Relaxed point defects in Ti2In2N (R-3m)

Each is one defect in a periodic cell, named by the atoms that it adds and removes. Nearby atoms may have rearranged, and its site needn't be the most stable one. Unless it was free, the lattice is the bulk crystal's, which may come from another functional.

One interstitial Ne atom (In26N13NeTi26), relaxed in r2SCAN with the lattice free:
66
Lattice="11.0904 2.7442 0 -7.9217 8.2325 0 25.3495 -7.3178 9.632" pbc="T T T"
Ti 1.584 0.924 1.022
Ti 4.738 0.908 1.03
Ti 7.914 0.91 1.022
Ti -0.008 3.649 1.033
Ti 6.351 3.649 1.03
Ti 3.171 3.675 1.03
Ti 9.509 3.669 1.028
Ti -1.572 6.401 1.033
Ti 1.574 6.401 1.028
Ti 4.761 6.399 1.022
Ti 7.917 6.415 1.033
Ti 3.169 9.147 1.022
Ti 6.344 9.14 1.028
In 11.089 -1.39 3.37
In 8.02 -0.885 3.382
In 14.184 -0.844 3.382
In 6.218 1.785 3.386
In 16.007 1.79 3.391
In 9.095 2.068 3.37
In 13.087 2.066 3.37
In 4.852 4.492 3.386
In 11.067 4.474 3.382
In 7.874 4.735 3.391
In 14.28 4.7 3.386
In 12.559 7.196 3.391
In 9.506 7.318 3.374
Ne 11.09 0.915 4.291
In 18.993 -3.696 6.202
In 15.826 -3.617 6.212
In 20.569 -0.951 6.212
In 14.236 -0.88 6.202
In 17.428 -0.915 6.194
In 23.778 -0.934 6.213
In 22.184 1.709 6.25
In 15.888 1.824 6.212
In 19.054 1.832 6.202
In 12.778 1.892 6.25
In 14.269 4.595 6.213
In 17.405 4.572 6.213
In 20.491 4.631 6.25
Ti 22.196 -5.482 8.566
Ti 25.36 -5.489 8.556
Ti 20.59 -2.753 8.556
Ti 30.099 -2.755 8.553
Ti 23.765 -2.744 8.561
Ti 26.92 -2.734 8.566
Ti 19.004 -0.004 8.554
Ti 22.179 -0.017 8.566
Ti 25.345 0.009 8.556
Ti 28.519 0.009 8.554
Ti 20.608 2.746 8.553
Ti 26.941 2.739 8.554
Ti 23.758 2.753 8.553
N 23.769 -4.566 9.611
N 26.938 -4.566 9.606
N 30.103 -4.574 9.617
N 33.277 -4.576 9.601
N 22.185 -1.837 9.611
N 25.341 -1.83 9.611
N 28.517 -1.823 9.601
N 31.691 -1.837 9.606
N 17.427 0.918 9.611
N 20.591 0.911 9.601
N 23.756 0.915 9.606
N 26.931 0.913 9.611
N 30.105 0.914 9.611
